Relaxed surfaces of ZrAl4C4 (P-3m1)

Miller indices refer to the conventional cell with roughly a = 3.3 Å, c = 22.0 Å. A slab's termination, or an adsorbate's site, needn't be the most stable one. Unless it was free, the lattice is the bulk crystal's, which may come from another functional.

A (0001) slab (8 Al, 8 C and 2 Zr atoms), relaxed in r2SCAN with the first 10 atoms held:
18
Lattice="3.3403 0 0 -1.6701 2.8928 0 0 0 35.1606" pbc="T T F"
Al 0 1.929 11.751
C 0 1.929 13.667
Al 0 0 14.013
Al 0 1.929 15.845
C 0 0 16.161
Al 0 0 18.097
C 0 1.929 18.996
Zr 1.67 0.964 20.393
C 0 0 21.753
Zr 0 1.929 23.112
Al 0 0 7.598
C 1.67 0.964 7.818
Al 1.67 0.964 9.759
C 0 0 10.755
C 1.67 0.964 24.513
Al 0 0 25.412
C 0 0 27.374
Al 1.67 0.964 27.575
